Relaxed structures: I-43m Pd16S7(110) on Pnma NiSi(111)

2 cells of Pd16S7(110) on 3 of NiSi(111), with [1-1-1] along [10-1]; the film is strained by +3.2% and −2.8% in the plane and −0.2% along its normal. The learned potential PET-MAD placed the film on the substrate, for up to three pairs of terminations. DFT then relaxed up to 6 Å on each side of the interface, with the rest of the substrate held and the rest of the film rigid, and the same atoms of each slab alone.

The interface (60 Ni, 64 Pd, 28 S and 60 Si atoms), relaxed in r2SCAN+rVV10:
212
Lattice="4.2806 6.2264 0 -14.0121 6.2264 0 0 0 38.4" pbc="T T F"
Ni -11.272 7.168 7.381
Ni -5.175 7.168 7.381
Ni 0.923 7.168 7.381
Si -1.191 1.406 7.671
Si -9.106 7.633 7.671
Si -3.008 7.633 7.671
Si -11.307 5.046 7.857
Si -5.209 5.046 7.857
Si 0.888 5.046 7.857
Si -8.976 4.424 8
Si -2.879 4.424 8
Ni -13.497 6.068 7.99
Ni -7.399 6.068 7.99
Ni -1.302 6.068 7.99
Si -10.793 10.65 8
Si 1.106 2.139 8.327
Ni -6.794 3.553 8.252
Ni -0.696 3.553 8.252
Si -6.808 8.365 8.327
Si -0.711 8.365 8.327
Ni -8.611 9.779 8.252
Ni -2.784 2.45 9.189
Ni -10.699 8.677 9.189
Ni -4.601 8.677 9.189
Ni -9.773 6.186 9.398
Ni -3.675 6.186 9.398
Ni 2.422 6.186 9.398
Si -13.656 6.534 10.149
Si -7.558 6.534 10.149
Si -1.461 6.534 10.149
Ni -5.838 5 10.296
Ni 0.259 5 10.296
Ni -7.655 11.226 10.296
Si -7.236 3.247 10.507
Si -1.139 3.247 10.507
Si -3.595 4.207 10.511
Si 2.502 4.207 10.511
Si -9.053 9.473 10.507
Si -5.412 10.433 10.511
Ni -5.005 2.459 10.68
Ni 1.093 2.459 10.68
Ni -6.822 8.685 10.68
Si -11.21 7.145 10.869
Si -5.112 7.145 10.869
Si 0.985 7.145 10.869
Ni -1.063 1.245 11.623
Ni -8.978 7.471 11.623
Ni -2.88 7.471 11.623
Ni -8.003 4.991 11.887
Ni -1.905 4.991 11.887
Ni -9.82 11.217 11.887
Si -11.86 5.287 12.594
Si -5.763 5.287 12.594
Si 0.335 5.287 12.594
Ni -4.054 3.76 12.805
Ni 2.044 3.76 12.805
Ni -5.871 9.986 12.805
Si 0.635 1.997 12.948
Si -7.279 8.223 12.948
Si -1.182 8.223 12.948
Si -1.805 3 13.008
Si -9.72 9.226 13.008
Si -3.622 9.226 13.008
Ni -11.129 7.463 13.151
Ni -5.031 7.463 13.151
Ni 1.067 7.463 13.151
Si -9.42 5.936 13.362
Si -3.322 5.936 13.362
Si 2.776 5.936 13.362
Ni -13.258 6.236 14.114
Ni -7.172 6.248 14.087
Ni -1.075 6.227 14.091
Ni -6.193 3.757 14.331
Ni -0.083 3.75 14.347
Ni -8.008 9.986 14.345
Si -3.954 4.05 15.083
Si 2.132 4.072 15.138
Si -5.766 10.276 15.098
Ni -2.268 2.499 15.23
Ni -4.05 8.738 15.323
Ni -10.162 8.762 15.298
Si -0.018 1.763 15.518
Si 0.635 6.94 15.464
Si -11.592 7.034 15.501
Si -5.479 6.991 15.457
Si -7.916 8.011 15.509
Si -1.808 7.977 15.47
Ni -3.236 6.198 15.636
Ni -9.328 6.255 15.617
Ni 2.861 6.221 15.661
Si -7.61 4.708 15.788
Si -1.503 4.658 15.814
Si -9.417 10.928 15.834
Ni -5.357 4.992 16.593
Ni -7.154 11.274 16.593
Ni -4.398 2.541 16.834
Ni 0.795 4.998 16.765
Ni 1.662 2.55 16.852
Ni -6.211 8.763 16.86
Si -2.152 2.736 17.536
Ni -2.355 7.542 17.636
Si -10.072 9.11 17.613
Si -4.002 9.161 17.611
Ni -0.413 1.253 17.765
Si -0.236 6.774 17.839
Ni -8.275 7.582 17.761
Si -9.746 5.88 17.882
Ni -1.494 4.906 17.982
Ni -7.564 5.092 17.959
Si -3.671 5.692 17.977
Si -6.092 6.729 18.017
Ni -9.343 11.252 18.015
Si 2.521 5.756 18.131
Si -12.226 6.837 18.118
Si -5.857 3.492 18.357
Si -7.648 9.685 18.375
Si 0.147 3.293 18.57
Ni -5.464 10.222 18.941
Ni 2.412 3.697 19.027
Ni -3.645 3.636 19.076
Pd -4.432 7.621 19.36
Pd -10.339 7.536 19.478
Pd 0.538 5.443 19.626
Pd -0.953 7.906 19.841
Pd -7.652 11.433 19.939
Pd -7.423 3.646 20.098
Pd -2.572 5.754 20.111
Pd 0.959 1.668 20.194
S -7.979 7.571 20.307
S -2.836 1.831 20.414
Pd 3.004 6.345 20.61
Pd -6.247 6.09 20.662
Pd -1.177 3.379 20.822
Pd -6.443 9.13 20.965
S -4.426 4.674 21.082
S -9.282 4.619 21.323
S -9.446 10.999 21.311
Pd -10.899 9.338 21.719
S -0.017 5.016 21.88
Pd -5.87 3.178 22.139
Pd -10.746 6.318 22.062
Pd -1.59 6.586 22.369
Pd -8.527 7.801 22.507
Pd -3.464 1.675 22.588
S -12.396 7.861 22.595
S -3.365 7.981 22.709
Pd -0.757 1.661 22.949
Pd -2.951 4.252 22.902
Pd -7.642 5.197 22.918
Pd 1.84 5.339 23.046
Pd -7.91 10.426 22.984
Pd -5.794 7.675 23.087
Pd 1.268 3.029 24.532
S -6.029 5.805 24.489
S -6.321 9.709 24.54
S -1.442 3.497 24.559
Pd -5.158 3.714 24.65
Pd -9.866 5.654 24.623
Pd -12.601 6.414 24.584
Pd -3.571 6.402 24.575
S -9.227 7.816 24.643
Pd -3.591 9.26 24.646
Pd -10.077 9.913 24.604
Pd -0.688 5.647 24.714
S 3.326 5.892 24.662
S -0.041 7.826 24.656
Pd -0.843 1.669 26.036
Pd -5.709 7.895 26.036
Pd -2.937 4.23 26.186
Pd -7.5 5.253 26.154
Pd 1.646 5.253 26.154
Pd -7.803 10.456 26.186
S -12.339 7.8 26.596
S -3.193 7.8 26.596
Pd -3.548 1.617 26.732
Pd -8.414 7.844 26.732
Pd -5.913 3.133 27.246
Pd -10.779 9.359 27.246
Pd -10.639 6.331 27.266
Pd -1.493 6.331 27.266
S -4.41 4.744 27.802
S -8.969 4.829 27.799
S 0.178 4.829 27.799
S -9.276 10.971 27.802
Pd -1.325 3.215 28.219
Pd -6.04 6.279 28.2
Pd 3.107 6.279 28.2
Pd -6.191 9.441 28.219
Pd 0.859 1.665 28.812
Pd -4.007 7.892 28.812
S -2.766 1.573 28.875
S -7.632 7.8 28.875
Pd -7.432 4.182 29.411
Pd 1.715 4.182 29.411
Pd -2.965 5.375 29.46
Pd -7.831 11.601 29.46
Pd -10.582 7.859 29.578
Pd -1.436 7.859 29.578
Pd -3.533 3.019 30.518
Pd -8.399 9.245 30.518
Pd -8.311 6.421 30.589
Pd 0.835 6.421 30.589
Pd -0.839 3.81 30.784
Pd -5.507 5.824 30.773
Pd 3.639 5.824 30.773
Pd -5.704 10.036 30.784
S 0.072 1.74 30.965
S -5.79 3.547 30.961
S -4.794 7.967 30.965
S -10.656 9.773 30.961
S -10.574 6.019 31.06
S -1.428 6.019 31.06

The strained slab of I-43m Pd16S7(110) alone (64 Pd and 28 S atoms), relaxed in r2SCAN+rVV10:
92
Lattice="4.2806 6.2264 0 -14.0121 6.2264 0 0 0 25.6" pbc="T T F"
Pd -11.388 5.144 7.337
Pd -2.243 5.143 7.337
Pd -10.263 7.764 7.277
Pd -1.117 7.763 7.276
Pd -7.525 3.642 7.44
Pd 1.619 3.641 7.442
S -7.965 7.57 7.398
S 1.181 7.569 7.398
Pd -6.312 6.086 7.997
Pd 2.834 6.085 7.997
Pd -1.402 2.766 8.11
Pd -12.998 7.33 8.108
Pd -3.851 7.33 8.105
Pd -6.268 8.993 8.109
S -4.343 4.888 8.263
S -9.207 11.116 8.262
S -9.263 4.596 8.462
S -0.118 4.596 8.465
Pd -5.709 3.287 9.317
Pd -10.573 9.515 9.317
Pd -10.565 6.325 9.579
Pd -1.422 6.326 9.579
Pd -3.438 1.557 9.692
Pd -8.302 7.783 9.691
Pd -3.006 4.197 10.107
S -12.111 7.939 10.079
S -2.969 7.938 10.078
Pd -7.87 10.424 10.107
Pd -7.677 5.163 10.176
Pd 1.47 5.163 10.177
Pd -0.708 1.502 10.394
Pd -5.572 7.728 10.393
S -6.034 5.817 11.74
S 3.113 5.817 11.74
S -1.448 3.527 11.773
Pd -12.589 6.36 11.82
Pd -3.443 6.36 11.821
S -9.091 7.844 11.839
S 0.054 7.843 11.839
S -6.313 9.754 11.773
Pd 1.279 3.009 11.898
Pd -5.149 3.719 11.902
Pd -3.588 9.236 11.898
Pd -10.014 9.945 11.902
Pd -9.795 5.673 11.984
Pd -0.648 5.673 11.983
Pd -0.838 1.646 13.29
Pd -5.703 7.872 13.29
Pd -2.932 4.207 13.44
Pd -7.495 5.231 13.408
Pd 1.651 5.231 13.408
Pd -7.797 10.434 13.44
S -12.334 7.777 13.85
S -3.188 7.778 13.85
Pd -3.542 1.595 13.985
Pd -8.408 7.822 13.985
Pd -5.908 3.111 14.5
Pd -10.634 6.309 14.519
Pd -1.488 6.309 14.519
Pd -10.774 9.337 14.5
S -4.405 4.722 15.056
S -8.963 4.807 15.052
S 0.183 4.807 15.052
S -9.271 10.948 15.056
Pd -1.32 3.193 15.472
Pd -6.034 6.257 15.453
Pd 3.112 6.257 15.453
Pd -6.186 9.419 15.472
S -2.76 1.551 16.128
Pd 0.864 1.643 16.066
S -7.626 7.777 16.128
Pd -4.001 7.869 16.066
Pd -7.426 4.16 16.665
Pd 1.72 4.16 16.665
Pd -2.959 5.353 16.713
Pd -7.825 11.579 16.713
Pd -10.577 7.837 16.831
Pd -1.431 7.837 16.831
Pd -3.527 2.997 17.772
Pd -8.306 6.399 17.843
Pd 0.841 6.399 17.843
Pd -8.393 9.223 17.772
Pd -0.833 3.788 18.037
Pd -5.502 5.802 18.027
Pd 3.645 5.802 18.027
Pd -5.699 10.014 18.037
S 0.077 1.718 18.218
S -5.785 3.525 18.214
S -4.789 7.944 18.218
S -10.65 9.751 18.214
S -10.569 5.997 18.314
S -1.423 5.997 18.314

The interface (60 Ni, 64 Pd, 28 S and 60 Si atoms), relaxed in r2SCAN+rVV10:
212
Lattice="4.2806 6.2264 0 -14.0121 6.2264 0 0 0 38.4" pbc="T T F"
Si -3.016 2.707 7.457
Si -10.931 8.934 7.457
Si -4.833 8.934 7.457
Ni -1.384 1.145 7.648
Si -10.892 5.717 7.625
Si -4.794 5.717 7.625
Si 1.303 5.717 7.625
Si -13.231 6.461 7.637
Si -7.133 6.461 7.637
Si -1.036 6.461 7.637
Ni -9.298 7.371 7.648
Ni -3.2 7.371 7.648
Ni -8.671 4.868 7.898
Ni -2.573 4.868 7.898
Ni -10.488 11.094 7.898
Si -6.825 3.432 8.027
Si -0.727 3.432 8.027
Si -8.642 9.659 8.027
Ni -4.67 3.71 8.765
Ni 1.428 3.71 8.765
Ni -6.487 9.936 8.765
Ni -11.625 7.452 9.085
Ni -5.527 7.452 9.085
Ni 0.571 7.452 9.085
Si -1.451 1.576 9.829
Si -9.366 7.802 9.829
Si -3.268 7.802 9.829
Ni -13.772 6.249 9.997
Ni -7.674 6.249 9.997
Ni -1.576 6.249 9.997
Si -9.07 4.47 10.144
Si -2.973 4.47 10.144
Si -10.887 10.696 10.144
Si -11.515 5.456 10.179
Si -5.417 5.456 10.179
Si 0.68 5.456 10.179
Ni -6.819 3.718 10.395
Ni -0.721 3.718 10.395
Ni -8.636 9.944 10.395
Si 0.983 2.192 10.542
Si -6.931 8.418 10.542
Si -0.833 8.418 10.542
Ni -2.88 2.489 11.315
Ni -10.795 8.715 11.315
Ni -4.697 8.715 11.315
Ni -9.827 6.234 11.549
Ni -3.729 6.234 11.549
Ni 2.368 6.234 11.549
Si -13.677 6.536 12.277
Si -7.58 6.536 12.277
Si -1.482 6.536 12.277
Ni -5.871 5.009 12.488
Ni 0.227 5.009 12.488
Ni -7.688 11.235 12.488
Si -7.279 3.246 12.631
Si -1.182 3.246 12.631
Si -9.096 9.472 12.631
Si -3.622 4.249 12.691
Si 2.475 4.249 12.691
Si -5.439 10.476 12.691
Ni -5.031 2.486 12.834
Ni 1.067 2.486 12.834
Ni -6.848 8.712 12.834
Si -11.237 7.185 13.045
Si -5.139 7.185 13.045
Si 0.959 7.185 13.045
Ni -2.905 7.464 13.739
Ni -1.074 1.263 13.768
Ni -8.982 7.5 13.779
Ni -8.026 5.026 14.038
Ni -1.921 5.008 14.014
Ni -9.822 11.237 14.035
Si -11.845 5.327 14.78
Si -5.803 5.326 14.787
Si 0.316 5.295 14.79
Ni -4.089 3.758 14.957
Ni 2.022 3.78 14.966
Ni -5.881 10.011 15.03
Si -1.223 8.229 15.108
Si -3.664 9.213 15.063
Si 0.604 2.033 15.153
Si -1.813 3.031 15.18
Si -7.308 8.239 15.198
Si -9.741 9.255 15.198
Ni -5.084 7.44 15.323
Ni -11.14 7.503 15.317
Ni 1.039 7.496 15.305
Si -3.359 5.92 15.485
Si 2.757 5.962 15.501
Si -9.386 6.019 15.573
Ni -1.108 6.248 16.259
Ni -13.272 6.271 16.262
Ni -6.294 3.767 16.417
Ni -7.143 6.276 16.443
Ni -8.075 10.073 16.526
Ni -0.116 3.762 16.554
Ni -4.213 8.833 17.19
Si -4.063 3.94 17.269
Si 2.147 4.125 17.265
Si -5.867 10.449 17.288
Ni -2.234 2.554 17.379
Ni -10.102 8.843 17.45
Si -11.556 7.126 17.637
Si 0.532 7.185 17.618
Si -2.046 8.006 17.597
Ni -3.408 6.264 17.67
Ni 2.759 6.306 17.704
Si 0.039 1.666 17.78
Ni -9.274 6.303 17.83
Si -7.857 8.127 17.798
Si -5.519 7.128 17.888
Si -1.658 4.765 17.97
Si -7.734 4.587 18.099
Si -9.548 11.07 18.111
Ni -5.586 5.001 18.483
Ni 0.586 5.159 18.536
Ni -11.605 5.175 18.69
Ni 1.719 2.68 18.908
Ni -4.822 2.474 18.98
Ni -6.067 9 18.987
Pd -0.725 3.128 19.432
Pd -3.306 8.9 19.537
Pd -3.274 4.279 19.647
Pd -1.608 6.473 19.692
Pd -8.708 9.49 19.661
Pd -13.827 6.445 19.94
Pd -10.622 7.249 19.87
S -8.512 6.094 20.182
Pd -4.6 6.618 20.206
S 0.679 6.201 20.414
Pd 2.267 4.6 20.75
Pd -6.669 4.819 20.821
Pd -7.046 7.705 20.903
Pd -2.168 1.589 21.035
S -5.064 3.206 21.121
S -5.627 9.465 21.119
S -10.346 9.13 21.346
Pd -7.35 10.946 21.624
S -0.895 3.316 21.711
Pd -2.408 7.926 21.939
Pd -2.453 4.92 22.135
Pd -11.98 7.759 22.143
S -13.389 6.039 22.394
Pd -9.328 6.206 22.365
Pd -0.117 6.294 22.536
S -4.111 6.479 22.563
Pd -4.099 9.943 22.806
Pd -8.675 8.815 22.897
Pd -3.77 2.662 22.972
Pd 0.811 3.779 23.06
Pd 2.631 6.183 23.071
Pd -6.58 6.289 23.125
S -6.884 4.329 24.449
Pd -9.122 11.067 24.434
Pd -4.381 4.907 24.538
S -10.032 6.299 24.517
Pd -4.476 7.761 24.523
S -7.128 8.23 24.506
Pd -1.789 8.44 24.549
Pd -6.425 10.39 24.469
Pd 0.404 1.434 24.587
S -2.234 1.985 24.572
Pd -1.603 4.19 24.631
S 2.408 4.318 24.602
S -0.954 6.349 24.599
Pd -10.886 8.379 24.573
Pd -6.591 6.36 25.971
Pd 2.555 6.36 25.971
Pd -3.819 2.695 26.121
Pd 0.764 3.719 26.089
Pd -8.685 8.922 26.121
Pd -4.102 9.945 26.089
S -13.222 6.265 26.531
S -4.075 6.265 26.531
Pd -9.296 6.309 26.666
Pd -0.149 6.309 26.666
Pd -2.375 4.797 27.201
Pd -11.662 7.825 27.181
Pd -2.515 7.825 27.181
Pd -7.241 11.023 27.201
S -5.293 3.21 27.737
S -0.705 3.294 27.734
S -10.158 9.436 27.737
S -5.57 9.521 27.734
Pd -6.922 4.745 28.135
Pd 2.225 4.745 28.135
Pd -2.208 1.681 28.154
Pd -7.073 7.907 28.154
Pd -0.023 0.131 28.747
Pd -4.889 6.357 28.747
S -8.514 6.265 28.81
S 0.632 6.265 28.81
Pd 0.832 2.647 29.346
Pd -4.033 8.874 29.346
Pd -3.847 3.841 29.395
Pd -8.713 10.067 29.395
Pd -11.465 6.325 29.513
Pd -2.318 6.325 29.513
Pd -9.193 4.887 30.524
Pd -0.047 4.887 30.524
Pd -9.281 7.711 30.453
Pd -0.135 7.711 30.453
Pd -1.721 2.276 30.719
Pd -6.389 4.29 30.709
Pd 2.757 4.29 30.709
Pd -6.587 8.502 30.719
S -5.676 6.432 30.9
S 3.47 6.432 30.9
S -11.538 8.239 30.896
S -2.392 8.239 30.896
S -2.31 4.485 30.995
S -7.176 10.711 30.995

The interface (60 Ni, 64 Pd, 28 S and 60 Si atoms), relaxed in r2SCAN+rVV10:
212
Lattice="4.2806 6.2264 0 -14.0121 6.2264 0 0 0 38.4" pbc="T T F"
Ni -4.497 3.507 7.236
Ni 1.601 3.507 7.236
Ni -6.314 9.733 7.236
Ni -11.343 7.321 7.632
Ni -5.246 7.321 7.632
Ni 0.852 7.321 7.632
Si -1.274 1.474 7.996
Si -9.189 7.7 7.996
Si -3.091 7.7 7.996
Si -11.433 5.252 8.296
Si -5.335 5.252 8.296
Si 0.762 5.252 8.296
Si -8.956 4.412 8.35
Si -2.858 4.412 8.35
Ni -13.59 6.112 8.364
Ni -7.493 6.112 8.364
Ni -1.395 6.112 8.364
Si -10.773 10.638 8.35
Ni -6.799 3.598 8.652
Ni -0.702 3.598 8.652
Ni -8.616 9.825 8.652
Si 1.026 2.068 8.788
Si -6.889 8.295 8.788
Si -0.791 8.295 8.788
Ni -2.786 2.448 9.588
Ni -10.7 8.675 9.588
Ni -4.603 8.675 9.588
Ni -9.802 6.184 9.717
Ni -3.705 6.184 9.717
Ni 2.393 6.184 9.717
Si -13.675 6.51 10.553
Si -7.578 6.51 10.553
Si -1.48 6.51 10.553
Ni -5.837 5.004 10.692
Ni 0.26 5.004 10.692
Ni -7.654 11.231 10.692
Si -7.235 3.248 10.889
Si -1.138 3.248 10.889
Si -3.593 4.221 10.882
Si 2.504 4.22 10.882
Si -9.052 9.474 10.889
Si -5.41 10.447 10.882
Ni -5.003 2.46 11.062
Ni 1.095 2.46 11.062
Ni -6.82 8.687 11.062
Si -11.204 7.143 11.252
Si -5.106 7.142 11.252
Si 0.991 7.143 11.252
Ni -1.069 1.246 12.007
Ni -8.983 7.473 12.007
Ni -2.886 7.473 12.007
Ni -8.005 4.987 12.276
Ni -1.907 4.987 12.276
Ni -9.822 11.213 12.276
Si -11.86 5.287 12.981
Si -5.763 5.287 12.981
Si 0.335 5.287 12.981
Ni -4.054 3.76 13.192
Ni 2.044 3.76 13.192
Ni -5.871 9.986 13.192
Si 0.635 1.997 13.335
Si -7.279 8.223 13.335
Si -1.182 8.223 13.335
Si -1.805 3 13.395
Si -9.72 9.226 13.395
Si -3.622 9.226 13.395
Ni -11.129 7.463 13.538
Ni -5.031 7.463 13.538
Ni 1.067 7.463 13.538
Si 2.762 5.928 13.744
Si -9.434 5.928 13.762
Si -3.342 5.922 13.777
Ni -13.265 6.223 14.434
Ni -7.178 6.227 14.485
Ni -1.092 6.232 14.464
Ni -6.19 3.757 14.738
Ni -0.099 3.783 14.718
Ni -8.004 9.984 14.729
Si -3.957 4.048 15.539
Si 2.166 4.092 15.461
Si -5.802 10.292 15.536
Si 0.009 1.751 15.735
Ni -2.237 2.518 15.732
Ni -4.093 8.746 15.655
Ni -10.15 8.752 15.702
Si 0.611 6.971 15.84
Si -11.582 6.964 15.866
Si -5.501 6.998 15.883
Si -7.925 7.986 15.855
Si -1.84 7.98 15.898
Ni -9.352 6.225 16.035
Ni 2.862 6.213 15.992
Ni -3.26 6.219 16.057
Si -7.607 4.692 16.232
Si -1.489 4.719 16.221
Si -9.386 10.961 16.176
Ni 1.7 2.566 17.087
Ni -5.327 5.036 17.079
Ni 0.836 5.023 17.065
Ni -7.137 11.265 17.111
Ni -4.396 2.519 17.253
Ni -6.292 8.784 17.262
Ni -0.541 1.415 17.853
Si -4.066 9.077 17.938
Si -10.281 9.302 18.021
Si -2.228 2.904 18.07
Ni -2.254 7.504 18.114
Ni -8.385 7.607 18.064
Ni -9.375 11.41 18.301
Ni -7.611 5.056 18.449
Ni -1.286 5.072 18.371
Si -9.738 5.843 18.402
Si -6.232 6.817 18.405
Si 0.142 6.768 18.394
Si -3.578 5.715 18.538
Si -12.312 7.035 18.485
Si -6.045 3.43 18.623
Si 0.295 3.338 18.668
Si 2.481 5.921 18.664
Si -7.918 9.633 18.866
Pd -4.519 7.644 19.761
Pd -10.263 7.812 19.827
Pd -4.697 2.138 19.984
Pd -11.539 5.337 19.966
Pd -2.791 4.076 20.07
Pd -0.079 0.822 20.219
Pd -5.418 5.084 20.192
Pd -10.544 10.623 20.369
S -9.119 4.706 20.507
S -0.367 4.767 20.497
Pd 1.283 6.319 20.878
Pd -7.782 6.484 20.911
Pd 1.198 3.115 20.953
Pd -7.37 3.274 21.063
S -6.28 8.126 21.357
Pd -8.214 9.387 21.416
S -1.814 1.957 21.538
S -1.806 7.721 21.72
S -11.332 7.75 21.872
Pd -3.483 6.239 22.049
Pd -3.537 3.207 22.445
Pd -12.777 6.085 22.365
Pd -10.162 4.745 22.589
Pd -1.091 4.689 22.671
S -5.129 4.821 22.746
S -9.96 10.641 22.682
Pd 1.717 4.787 23.141
Pd -9.42 7.352 23.123
Pd -4.852 8.486 23.085
Pd -0.204 2.16 23.168
Pd -7.485 4.919 23.198
Pd -0.276 7.151 23.279
Pd -5.358 6.197 24.648
S 1.421 2.765 24.699
S -7.901 6.68 24.738
Pd -2.666 6.837 24.738
Pd -7.236 8.84 24.709
S -3.372 9.019 24.735
Pd -9.966 9.497 24.715
S -6.611 10.998 24.74
Pd -2.405 2.59 24.849
Pd -5.215 3.305 24.793
S -1.795 4.758 24.793
Pd 3.812 6.079 24.751
S 1.326 6.606 24.822
Pd -11.747 6.859 24.773
Pd -7.411 4.744 26.175
Pd 1.736 4.744 26.175
Pd -0.056 2.102 26.293
Pd -9.505 7.305 26.325
Pd -0.358 7.305 26.325
Pd -4.922 8.329 26.293
S -4.895 4.649 26.735
S -9.761 10.875 26.735
Pd -10.116 4.693 26.871
Pd -0.969 4.693 26.871
Pd -3.195 3.18 27.405
Pd -12.481 6.208 27.385
Pd -3.335 6.208 27.385
Pd -8.061 9.406 27.405
S -1.524 1.678 27.938
S -10.978 7.82 27.941
S -1.832 7.82 27.941
S -6.39 7.904 27.938
Pd 1.405 3.128 28.339
Pd -3.461 9.354 28.339
Pd -7.893 6.29 28.358
Pd 1.253 6.29 28.358
S -9.334 4.649 29.014
S -0.187 4.649 29.014
Pd -5.709 4.74 28.952
Pd -10.575 10.967 28.952
Pd 0.013 1.031 29.55
Pd -4.667 2.224 29.599
Pd -4.853 7.257 29.55
Pd -9.533 8.45 29.599
Pd -3.138 4.708 29.717
Pd -8.004 10.934 29.717
Pd -0.867 3.27 30.728
Pd -10.101 6.094 30.657
Pd -0.954 6.094 30.657
Pd -5.732 9.496 30.728
Pd -7.406 6.885 30.923
Pd 1.74 6.885 30.923
Pd -12.075 8.899 30.913
Pd -2.928 8.899 30.913
S -6.496 4.816 31.104
S 2.65 4.816 31.104
S -12.358 6.622 31.1
S -3.211 6.622 31.1
S -3.13 2.868 31.199
S -7.996 9.094 31.199
